Relaxed point defects in GaInAs2 (I-42d)

Each is one defect in a periodic cell, named by the atoms that it adds and removes. Nearby atoms may have rearranged, and its site needn't be the most stable one. Unless it was free, the lattice is the bulk crystal's, which may come from another functional.

One interstitial Ga atom (As24Ga13In12, charge +1), relaxed in r2SCAN:
49
Lattice="2.9491 -8.8473 -5.8523 2.9491 8.8473 -5.8523 8.8473 -2.9491 5.8523" pbc="T T T"
Ga 5.991 -2.886 -8.689
As 4.502 1.56 -7.378
As 4.408 -4.286 -7.292
As 7.418 -1.553 -7.257
In 5.918 -5.898 -5.85
Ga 3.053 2.852 -5.948
Ga 2.943 -2.934 -5.839
Ga 8.83 -2.921 -5.814
In 5.909 0.007 -5.798
In 11.763 0.011 -5.808
Ga 2.978 8.821 -5.841
As 4.299 -7.38 -4.403
As 7.519 -4.416 -4.379
As 13.423 -4.443 -4.4
As 4.273 -1.473 -4.374
As 7.556 1.484 -4.38
As 4.326 4.421 -4.407
As 10.174 -1.481 -4.349
Ga 2.991 -5.896 -2.96
In 5.929 -8.829 -2.936
Ga 8.845 -5.882 -2.921
In 11.796 -2.981 -2.928
In 5.905 -2.941 -2.919
Ga 2.957 -0.008 -2.917
Ga 8.84 -0.014 -2.915
In 5.892 2.904 -2.949
As 7.258 4.665 -1.56
As 7.386 -7.22 -1.459
As 4.437 -4.579 -1.473
As 1.475 -1.328 -1.473
As 4.424 1.33 -1.466
As 10.337 1.333 -1.484
As 10.211 -10.573 -1.368
As 10.321 -4.569 -1.449
As 7.367 -1.315 -1.45
In 8.726 3.086 -0.16
Ga 5.908 -5.894 -0.015
In 2.98 -2.933 -0.037
In 8.848 -2.939 -0.004
Ga 5.904 0.024 -0.008
As 4.58 -1.451 1.441
As 10.488 -7.382 1.458
As 7.231 -4.427 1.457
As 10.466 -1.475 1.489
As 7.223 1.51 1.46
Ga 10.336 1.453 1.45
In 8.868 -5.897 2.899
Ga 5.879 -2.953 2.862
In 8.688 -0.115 3.07

One interstitial In atom (As24Ga12In13, charge +3), relaxed in r2SCAN:
49
Lattice="2.9491 -8.8473 -5.8523 2.9491 8.8473 -5.8523 8.8473 -2.9491 5.8523" pbc="T T T"
Ga 5.885 2.94 -8.764
In 8.848 -0.004 -8.736
Ga 5.882 -2.958 -8.633
As 4.4 -4.31 -7.274
As 7.385 -1.619 -7.281
As 4.429 1.595 -7.318
In 5.869 -0.039 -5.852
Ga 8.841 2.93 -5.871
Ga 2.973 -8.71 -5.816
In 5.893 -5.884 -5.808
Ga 8.804 -2.971 -5.833
As 7.525 -4.438 -4.37
As 4.286 -1.529 -4.392
As 10.148 -1.467 -4.43
As 7.482 1.479 -4.433
As 4.306 -7.352 -4.322
As 13.385 -4.376 -4.291
As 4.267 4.375 -4.316
Ga 8.709 -0.082 -3.046
Ga 3.061 0.045 -3.038
Ga 8.802 -5.92 -2.913
In 5.911 -2.975 -2.917
In 11.62 -2.868 -2.818
In 5.99 2.851 -2.813
As 4.434 -4.608 -1.479
As 1.534 -1.285 -1.456
As 10.245 1.26 -1.479
As 7.351 4.615 -1.462
As 10.314 -10.474 -1.449
As 7.361 -7.232 -1.439
As 10.292 -4.629 -1.449
As 7.361 -1.339 -1.449
As 4.386 1.316 -1.423
In 11.761 2.955 -0.123
In 8.839 -8.849 -0.018
Ga 11.794 -5.913 -0.006
In 3.131 -2.961 0.044
In 8.834 -2.983 -0.023
Ga 11.756 -0.15 0.011
Ga 5.895 -0.018 -0.005
In 8.645 2.93 0.06
As 10.501 -7.425 1.431
As 7.169 -4.406 1.436
As 10.411 -1.524 1.489
As 4.606 -1.442 1.529
As 7.166 1.414 1.535
In 8.852 -5.906 2.698
Ga 5.922 -2.949 2.942
In 8.845 -0.013 2.959

One interstitial In atom (As24Ga12In13, charge +1), relaxed in r2SCAN:
49
Lattice="2.9491 -8.8473 -5.8523 2.9491 8.8473 -5.8523 8.8473 -2.9491 5.8523" pbc="T T T"
Ga 6.032 -2.862 -8.658
As 4.533 1.545 -7.404
As 4.416 -4.292 -7.271
As 7.439 -1.516 -7.23
Ga 3.082 2.829 -5.977
In 5.943 -5.898 -5.848
Ga 2.954 -2.936 -5.831
Ga 8.832 -2.903 -5.805
In 5.906 0.016 -5.789
In 11.75 0.02 -5.786
Ga 2.99 8.81 -5.825
As 4.318 -7.377 -4.412
As 7.533 -4.409 -4.376
As 13.425 -4.442 -4.397
As 4.28 -1.474 -4.368
As 7.557 1.486 -4.379
As 4.338 4.425 -4.417
As 10.176 -1.484 -4.332
Ga 3.011 -5.894 -2.974
In 5.874 2.891 -2.972
In 5.941 -8.82 -2.935
Ga 8.853 -5.877 -2.919
In 11.803 -2.986 -2.925
In 5.912 -2.941 -2.921
Ga 2.955 -0.023 -2.91
Ga 8.833 -0.018 -2.918
As 7.188 4.707 -1.617
As 7.395 -7.214 -1.456
As 4.446 -4.579 -1.479
As 1.473 -1.337 -1.469
As 4.428 1.323 -1.472
As 10.335 1.333 -1.51
As 10.332 -4.573 -1.446
As 7.372 -1.318 -1.448
As 10.154 -10.63 -1.309
In 8.692 3.159 -0.247
Ga 5.909 -5.894 -0.017
In 2.992 -2.936 -0.04
In 8.851 -2.947 -0.005
Ga 5.914 0.029 -0.014
As 4.584 -1.437 1.43
As 10.496 -7.381 1.459
As 7.228 -4.426 1.454
As 10.46 -1.498 1.5
As 7.223 1.518 1.458
In 10.251 1.452 1.453
Ga 5.866 -2.951 2.844
In 8.869 -5.896 2.889
In 8.637 -0.183 3.151

One interstitial In atom (As24Ga12In13, charge +2, atomic moments summing to 0.6 μB), relaxed in r2SCAN:
49
Lattice="2.9491 -8.8473 -5.8523 2.9491 8.8473 -5.8523 8.8473 -2.9491 5.8523" pbc="T T T"
Ga 6.041 -2.851 -8.647
As 4.53 1.541 -7.412
As 4.419 -4.29 -7.282
As 7.447 -1.515 -7.233
Ga 3.092 2.826 -5.995
In 5.937 -5.918 -5.848
Ga 8.824 -2.915 -5.795
In 5.907 0.016 -5.782
In 11.749 0.03 -5.796
Ga 2.998 8.806 -5.83
As 4.297 -7.376 -4.404
As 13.427 -4.452 -4.386
As 7.522 -4.423 -4.378
As 4.277 -1.474 -4.376
As 7.563 1.489 -4.382
As 4.322 4.434 -4.422
As 10.174 -1.477 -4.345
Ga 2.999 -5.88 -2.971
In 5.873 2.886 -2.965
In 5.943 -8.809 -2.944
Ga 8.86 -5.87 -2.911
In 5.9 -2.95 -2.922
In 11.78 -2.985 -2.926
Ga 2.973 -0.009 -2.91
Ga 8.825 -0.023 -2.916
As 7.203 4.696 -1.601
As 7.396 -7.21 -1.464
As 4.435 -4.579 -1.471
As 1.478 -1.32 -1.479
As 7.37 -1.331 -1.46
As 4.439 1.319 -1.46
As 10.336 1.332 -1.495
As 10.322 -4.56 -1.438
As 10.158 -10.632 -1.309
In 8.689 3.143 -0.236
In 2.992 -2.915 -0.054
Ga 5.911 -5.89 -0.024
Ga 11.784 -5.876 0.014
In 8.834 -2.939 -0.002
Ga 5.927 0.004 -0.021
As 4.583 -1.439 1.437
As 10.486 -7.377 1.457
As 7.229 -4.431 1.456
As 10.473 -1.474 1.482
In 10.259 1.448 1.462
As 7.249 1.495 1.47
Ga 5.873 -2.957 2.84
In 8.878 -5.882 2.896
In 8.644 -0.195 3.164

In in place of one As atom (As23Ga12In13, charge -2), loosely relaxed in r2SCAN:
48
Lattice="2.9491 -8.8473 -5.8523 2.9491 8.8473 -5.8523 8.8473 -2.9491 5.8523" pbc="T T T"
Ga 5.879 -2.906 -8.8
Ga 5.875 2.995 -8.73
As 4.453 -4.246 -7.335
As 7.405 -1.657 -7.294
As 4.382 1.67 -7.257
Ga 2.97 -2.944 -5.866
In 5.925 0.01 -5.891
In 5.911 -5.901 -5.825
Ga 8.872 -2.953 -5.831
In 4.206 -7.389 -4.369
As 7.575 -4.419 -4.387
As 13.387 -4.431 -4.447
As 4.305 -1.464 -4.405
As 10.209 -1.454 -4.391
As 7.549 1.486 -4.415
As 4.254 4.44 -4.389
In 5.903 2.948 -2.962
In 5.926 -8.85 -2.927
Ga 8.842 -5.909 -2.904
In 5.905 -2.979 -2.938
In 11.838 -2.928 -2.934
Ga 2.959 -0.02 -2.928
Ga 8.858 0.001 -2.94
As 10.267 -10.508 -1.513
As 10.35 -4.559 -1.475
As 1.445 -1.365 -1.523
As 7.383 -1.333 -1.478
As 4.45 1.336 -1.499
As 10.306 1.333 -1.457
As 7.371 4.567 -1.482
As 7.422 -7.25 -1.42
As 4.407 -4.527 -1.416
In 8.924 -8.839 0.022
Ga 5.921 -5.894 -0.04
In 8.859 -2.956 -0.007
In 2.931 -2.906 0.009
Ga 5.882 -0.018 -0.024
Ga 11.745 -0.011 0.042
In 8.801 2.928 0.016
As 7.216 -4.429 1.439
As 10.478 -7.318 1.48
As 4.581 -1.486 1.457
As 10.432 -1.477 1.505
As 7.193 1.448 1.472
In 8.822 -5.906 2.882
Ga 5.877 -2.958 2.867
In 8.823 0.009 2.975
Ga 8.824 -2.966 5.765

In in place of one As atom (As23Ga12In13, charge -1, atomic moments summing to 0.6 μB), loosely relaxed in r2SCAN:
48
Lattice="2.9491 -8.8473 -5.8523 2.9491 8.8473 -5.8523 8.8473 -2.9491 5.8523" pbc="T T T"
Ga 5.873 -2.922 -8.81
Ga 5.883 2.954 -8.609
As 4.461 -4.263 -7.329
As 7.379 -1.627 -7.316
As 4.355 1.643 -7.228
In 5.976 -5.909 -5.854
Ga 2.985 -2.963 -5.859
Ga 8.882 -2.928 -5.855
In 5.908 0.004 -5.858
In 5.851 5.943 -5.853
In 4.189 -7.355 -4.426
As 7.583 -4.392 -4.407
As 13.37 -4.447 -4.443
As 4.294 -1.478 -4.391
As 10.201 -1.457 -4.386
As 7.552 1.48 -4.414
As 4.253 4.436 -4.397
In 5.91 2.954 -2.979
Ga 8.865 -5.887 -2.934
In 5.912 -2.974 -2.944
In 11.827 -2.945 -2.933
Ga 2.955 -0.015 -2.934
Ga 8.849 -0.003 -2.932
In 5.96 -8.817 -2.846
As 10.259 -10.497 -1.522
As 10.354 -4.576 -1.464
As 1.44 -1.362 -1.535
As 7.383 -1.343 -1.472
As 4.471 1.327 -1.526
As 10.304 1.333 -1.468
As 7.362 4.576 -1.493
As 7.44 -7.196 -1.414
As 4.424 -4.514 -1.398
Ga 11.739 5.855 -0.095
In 8.906 -8.859 0.019
Ga 5.92 -5.877 -0.009
In 8.864 -2.959 -0.008
Ga 5.888 -0.011 -0.034
Ga 11.723 0.004 0.049
In 8.796 2.929 -0.006
As 4.541 -1.453 1.438
As 10.527 -7.396 1.474
As 7.225 -4.415 1.455
As 10.431 -1.477 1.502
As 7.199 1.451 1.461
In 8.843 -5.934 2.876
Ga 5.856 -2.94 2.873
In 8.826 0.012 2.965

As in place of one Ga atom (As65Ga31In32, charge +2), relaxed in r2SCAN:
128
Lattice="0 -11.7964 -11.7046 -11.7964 0 -11.7046 11.7964 0 -11.7046" pbc="T T T"
As -1.49 -10.166 -30.693
Ga 2.945 -8.856 -29.25
In 0 -11.793 -29.244
As -4.274 -10.331 -27.794
As 1.629 -10.328 -27.791
As -1.623 -7.365 -27.793
Ga -2.945 -11.789 -26.323
In 5.888 -8.853 -26.347
In -0.002 -8.85 -26.339
Ga 2.949 -5.909 -26.328
As -7.341 -10.465 -24.869
As -1.464 -10.472 -24.87
As 4.426 -10.47 -24.877
As -4.43 -7.22 -24.865
As 1.472 -7.226 -24.874
As -1.468 -4.598 -24.864
Ga -5.871 -11.794 -23.404
Ga 0 -11.795 -23.4
In 2.946 -8.851 -23.415
In -2.944 -8.847 -23.422
In 8.812 -8.813 -23.367
Ga -5.898 -5.895 -23.4
Ga 0.006 -5.922 -23.4
Ga 5.9 -5.899 -23.393
In 2.989 -2.984 -23.365
As 4.571 -7.38 -21.95
As -10.454 -10.31 -21.93
As -4.569 -10.311 -21.947
As 1.323 -10.315 -21.947
As 7.191 -10.306 -21.949
As -7.224 -7.378 -21.934
As -1.32 -7.384 -21.944
As -4.571 -4.414 -21.933
As 1.333 -4.435 -21.948
As -1.342 -1.478 -21.926
In 2.947 -11.794 -20.498
In 8.804 -11.728 -20.456
Ga -5.888 -8.849 -20.478
Ga 0.007 -8.849 -20.479
Ga 5.883 -8.832 -20.463
Ga 11.728 -8.824 -20.455
In -2.943 -5.909 -20.492
In 2.964 -5.907 -20.476
In 8.834 -5.887 -20.478
Ga 0.072 -2.966 -20.455
Ga 5.915 -2.962 -20.464
In 2.992 -0.06 -20.462
As -7.382 -10.166 -19.027
As -1.481 -10.167 -19.028
As 4.41 -10.172 -19.022
As -10.304 -7.543 -19.041
As -4.413 -7.525 -19.016
As 1.479 -7.52 -19.022
As 7.377 -7.52 -19.018
As -7.38 -4.269 -19.014
As 4.421 -4.272 -19.018
As -1.489 -4.248 -19.041
As -4.414 -1.627 -19.026
As 1.491 -1.622 -18.989
In 0.003 -11.795 -17.595
In 5.891 -11.784 -17.56
Ga -2.94 -8.852 -17.553
Ga 2.96 -8.83 -17.561
In -5.897 -5.898 -17.568
In 0.008 -5.885 -17.574
In 5.899 -5.896 -17.563
Ga 8.839 -2.965 -17.561
Ga 8.829 -8.831 -17.531
Ga 2.969 -2.959 -17.533
Ga -2.943 -2.937 -17.546
As -4.256 -10.323 -16.08
As 1.625 -10.325 -16.12
As -7.525 -7.366 -16.103
As -1.63 -7.359 -16.095
As 4.273 -7.359 -16.094
As -10.163 -4.435 -16.095
As -4.268 -4.429 -16.104
As 1.623 -4.425 -16.092
As 7.525 -4.432 -16.094
As -7.537 -1.472 -16.078
As -1.628 -1.463 -16.087
As 4.276 -1.46 -16.09
In 0.06 -8.802 -14.675
In 5.91 -8.829 -14.65
In 5.888 -2.963 -14.65
In 11.739 -2.993 -14.672
Ga 2.974 -11.727 -14.642
Ga -2.946 -5.887 -14.625
Ga 2.961 -5.882 -14.632
Ga 8.836 -5.907 -14.628
In -5.883 -2.943 -14.642
In 0.003 -2.941 -14.636
Ga 8.825 -0.069 -14.645
Ga 2.946 -0.004 -14.618
As -1.474 -10.447 -13.185
As -4.434 -7.221 -13.184
As 1.469 -7.192 -13.164
As -7.358 -4.576 -13.184
As -1.471 -4.567 -13.173
As 4.431 -4.571 -13.163
As -10.316 -1.35 -13.186
As -4.423 -1.323 -13.172
As 1.464 -1.32 -13.166
As 7.344 -1.328 -13.164
In 2.984 -8.811 -11.766
In 8.815 -2.978 -11.76
Ga -0.005 -5.871 -11.697
In -2.944 -2.943 -11.711
In 2.944 -2.945 -11.719
Ga 5.873 0 -11.7
As -1.33 -7.358 -10.246
As -4.569 -4.414 -10.247
As 1.322 -4.408 -10.241
As -7.189 -1.486 -10.245
As -1.321 -1.479 -10.244
As 4.57 -1.484 -10.243
In 2.945 -5.883 -8.789
Ga -0.004 -2.945 -8.774
Ga 5.889 -2.944 -8.772
In -2.944 -0.001 -8.793
As -1.477 -4.273 -7.318
As -4.408 -1.623 -7.318
As 1.484 -1.628 -7.323
In -0.007 -5.907 -5.868
In -5.89 -0.008 -5.858
Ga 2.942 -2.943 -5.847
As -1.62 -1.47 -4.416
As 0.003 0 -0.002

As in place of one In atom (As65Ga32In31, charge +2), relaxed in r2SCAN:
128
Lattice="0 -11.7964 -11.7046 -11.7964 0 -11.7046 11.7964 0 -11.7046" pbc="T T T"
As -1.427 -10.244 -30.657
Ga -2.958 -8.847 -29.177
As 1.548 -10.379 -27.857
As -4.301 -10.332 -27.789
As -1.627 -7.337 -27.793
Ga -2.938 -11.731 -26.321
In -0.057 -8.83 -26.324
Ga 2.942 -5.904 -26.334
As -7.363 -10.479 -24.876
As 4.407 -10.462 -24.893
As -4.432 -7.217 -24.865
As 1.469 -7.232 -24.875
As -1.464 -4.568 -24.876
As -1.464 -10.465 -24.839
Ga -5.885 -11.788 -23.41
Ga 0.001 -11.795 -23.37
In -2.957 -8.828 -23.399
In 2.947 -8.847 -23.405
Ga -5.895 -5.896 -23.395
Ga -0.008 -5.888 -23.395
Ga 5.9 -5.9 -23.405
As -10.466 -10.317 -21.978
As -1.325 -1.476 -21.976
As -4.568 -10.315 -21.943
As 1.327 -10.31 -21.935
As 7.23 -10.307 -21.945
As -7.218 -7.379 -21.947
As -1.314 -7.378 -21.938
As 4.584 -7.379 -21.943
As -4.572 -4.414 -21.945
As 1.335 -4.392 -21.928
In -2.942 -11.791 -20.486
In -8.829 -11.742 -20.513
Ga -11.733 -8.859 -20.483
Ga 5.9 -8.853 -20.471
Ga -5.881 -8.833 -20.485
Ga 0.001 -8.849 -20.466
In -2.959 -5.909 -20.502
In 2.947 -5.904 -20.491
Ga -5.906 -2.962 -20.479
Ga -0.058 -2.936 -20.483
In -2.959 -0.051 -20.507
As -7.352 -10.174 -19.026
As -1.478 -10.17 -19.017
As 4.414 -10.167 -19.021
As -10.321 -7.498 -19.031
As -4.411 -7.522 -19.012
As 1.492 -7.529 -19.021
As 7.411 -7.548 -19.026
As -7.38 -4.273 -19.01
As -1.469 -4.297 -19.028
As 4.388 -4.243 -19.027
As -4.437 -1.619 -19.022
As 1.434 -1.549 -18.958
In -5.868 -11.793 -17.565
Ga -8.852 -8.845 -17.625
In -5.895 -5.899 -17.563
In 0.009 -5.921 -17.565
In 5.899 -5.896 -17.554
Ga -2.938 -2.949 -17.62
As 0.005 0.001 -17.563
Ga 2.95 -8.852 -17.545
Ga -2.939 -8.847 -17.55
Ga 2.96 -2.944 -17.474
As -4.261 -10.324 -16.092
As 1.629 -10.33 -16.097
As -7.552 -7.399 -16.094
As -1.623 -7.364 -16.093
As 4.274 -7.366 -16.097
As 1.632 -4.455 -16.088
As -10.17 -4.433 -16.094
As -4.239 -4.397 -16.094
As 7.526 -4.426 -16.097
As -7.531 -1.473 -16.091
As 4.305 -1.46 -16.083
As -1.544 -1.412 -16.149
Ga 2.948 -11.794 -14.628
In -5.892 -8.849 -14.647
In 0.007 -8.849 -14.648
In 5.886 -8.832 -14.618
Ga -2.938 -5.893 -14.628
Ga 2.966 -5.909 -14.608
Ga 8.834 -5.884 -14.609
In 0.063 -2.963 -14.617
In 5.914 -2.96 -14.618
In -5.901 -2.948 -14.646
Ga 2.944 -0.061 -14.614
As -1.467 -10.468 -13.178
As -4.431 -7.214 -13.178
As 1.468 -7.225 -13.17
As -7.361 -4.584 -13.178
As -1.465 -4.563 -13.171
As 4.436 -4.575 -13.16
As -10.325 -1.328 -13.178
As -4.402 -1.333 -13.191
As 7.368 -1.314 -13.17
As 1.469 -1.327 -13.134
In -2.947 -8.847 -11.728
In 2.967 -8.836 -11.728
Ga 0.011 -5.907 -11.69
In 2.962 -2.963 -11.693
In 8.835 -2.957 -11.727
In -8.844 -2.949 -11.73
In -2.944 -2.948 -11.702
Ga 5.891 -0.006 -11.701
As -1.33 -7.403 -10.223
As -4.579 -4.418 -10.241
As 1.318 -4.415 -10.234
As -7.223 -1.488 -10.244
As -1.324 -1.485 -10.233
As 4.575 -1.48 -10.234
In -2.943 -5.891 -8.787
In 2.965 -5.884 -8.8
Ga -5.893 -2.943 -8.77
Ga 0.003 -2.945 -8.763
In 2.947 -0.004 -8.78
As -1.489 -4.265 -7.318
As -4.411 -1.627 -7.32
As 1.482 -1.625 -7.312
In -0.005 -5.874 -5.864
In 0.002 0.001 -5.861
In 5.871 -0.002 -5.859
Ga -2.948 -2.943 -5.843
Ga 2.943 -2.95 -5.845
As -1.625 -1.465 -4.393
In -0.002 -2.946 -2.944
Ga -2.942 -0.001 -2.924
Ga 0.002 0.001 -0.025

Ga in place of one As atom (As63Ga33In32, charge -2), relaxed in r2SCAN:
128
Lattice="0 -11.7964 -11.7046 -11.7964 0 -11.7046 11.7964 0 -11.7046" pbc="T T T"
In -2.905 -11.791 -32.194
As -1.492 -10.135 -30.708
Ga -2.959 -8.864 -29.241
As -4.282 -10.326 -27.783
As 1.631 -10.327 -27.814
As -1.63 -7.363 -27.8
In 0.005 -8.85 -26.356
Ga 2.951 -11.791 -26.337
In -5.912 -8.861 -26.329
Ga -2.947 -5.903 -26.323
As -1.465 -10.471 -24.874
As 4.436 -10.47 -24.873
As -7.374 -10.449 -24.865
As -4.435 -7.219 -24.87
As 1.468 -7.219 -24.875
As -1.471 -4.57 -24.878
Ga -11.759 -11.751 -23.365
Ga 5.911 -11.791 -23.4
In -2.955 -8.85 -23.414
In 2.954 -8.842 -23.418
Ga -5.892 -5.896 -23.383
Ga 0.002 -5.887 -23.403
In -2.953 -2.952 -23.403
In -8.92 -8.908 -23.316
Ga -10.533 -10.309 -21.958
As -7.2 -7.382 -21.968
As -1.332 -1.506 -21.967
As -4.583 -10.315 -21.946
As 1.326 -10.312 -21.945
As 7.241 -10.313 -21.948
As -1.324 -7.376 -21.947
As 4.581 -7.376 -21.945
As -4.576 -4.41 -21.938
As 1.322 -4.403 -21.948
In -8.929 -11.719 -20.583
In 2.954 -11.794 -20.484
Ga -11.735 -8.896 -20.498
Ga -5.91 -8.841 -20.466
Ga 0 -8.843 -20.472
Ga 5.914 -8.848 -20.478
In -8.832 -5.935 -20.491
In -2.949 -5.891 -20.482
In 2.949 -5.883 -20.497
Ga -5.891 -2.945 -20.463
Ga -0.004 -2.93 -20.466
As -7.381 -10.183 -19.029
As -1.482 -10.172 -19.018
As 4.421 -10.165 -19.017
As -10.325 -7.508 -19
As -4.407 -7.523 -19.017
As 1.487 -7.518 -19.02
As 7.388 -7.518 -19.018
As -7.38 -4.274 -19.022
As -1.478 -4.274 -19.01
As 4.417 -4.263 -19.019
As -4.407 -1.613 -19.02
As 1.508 -1.63 -19.029
In -5.912 -11.782 -17.583
In 0.002 -11.794 -17.553
Ga -8.831 -8.838 -17.568
In -11.784 -5.895 -17.562
In -5.894 -5.896 -17.563
In 0 -5.898 -17.555
In 5.895 -5.898 -17.572
Ga 2.927 -2.947 -17.552
In -5.892 0.001 -17.558
In 0.004 0.001 -17.609
Ga -2.945 -8.841 -17.541
Ga 2.949 -8.845 -17.538
Ga -8.836 -2.951 -17.544
Ga -2.948 -2.945 -17.545
As -4.284 -10.329 -16.11
As 1.625 -10.326 -16.083
As -7.516 -7.362 -16.086
As -1.613 -7.373 -16.08
As 4.274 -7.357 -16.087
As -10.165 -4.43 -16.094
As -4.27 -4.429 -16.088
As 1.63 -4.43 -16.093
As 7.525 -4.431 -16.094
As -7.523 -1.46 -16.09
As -1.616 -1.459 -16.098
As 4.273 -1.47 -16.101
Ga -2.96 -11.775 -14.637
In -5.886 -8.841 -14.639
In 0.009 -8.845 -14.592
Ga -8.837 -5.89 -14.623
Ga -2.942 -5.899 -14.619
Ga 2.935 -5.892 -14.619
In -5.897 -2.946 -14.635
In -0.001 -2.949 -14.644
In 5.896 -2.945 -14.636
Ga -8.843 0.001 -14.599
Ga -2.951 -0.007 -14.625
As -1.476 -10.507 -13.186
As -4.417 -7.229 -13.158
As 1.506 -7.218 -13.164
As -7.37 -4.564 -13.157
As -1.459 -4.573 -13.164
As 4.439 -4.577 -13.167
As -10.354 -1.329 -13.184
As -4.429 -1.322 -13.16
As 1.475 -1.325 -13.167
As 7.37 -1.323 -13.174
In -2.9 -8.848 -11.712
Ga -5.89 -5.893 -11.704
Ga 0.007 -5.923 -11.704
In -2.95 -2.954 -11.715
In 2.953 -2.957 -11.706
In -8.846 -2.908 -11.712
Ga -5.925 -0.003 -11.702
Ga 0.002 -0.003 -11.698
As -1.307 -7.377 -10.216
As -4.574 -4.416 -10.241
As 1.332 -4.431 -10.239
As -7.221 -1.472 -10.215
As -1.319 -1.486 -10.238
As 4.581 -1.478 -10.238
In -2.941 -5.902 -8.817
Ga 0.01 -2.96 -8.77
Ga -5.901 -2.946 -8.792
In -2.956 -0.001 -8.789
As -1.484 -4.278 -7.317
As -4.422 -1.63 -7.318
As 1.486 -1.625 -7.31
Ga -2.947 -2.947 -5.852
As -1.634 -1.468 -4.39
In 0.013 -2.948 -2.941
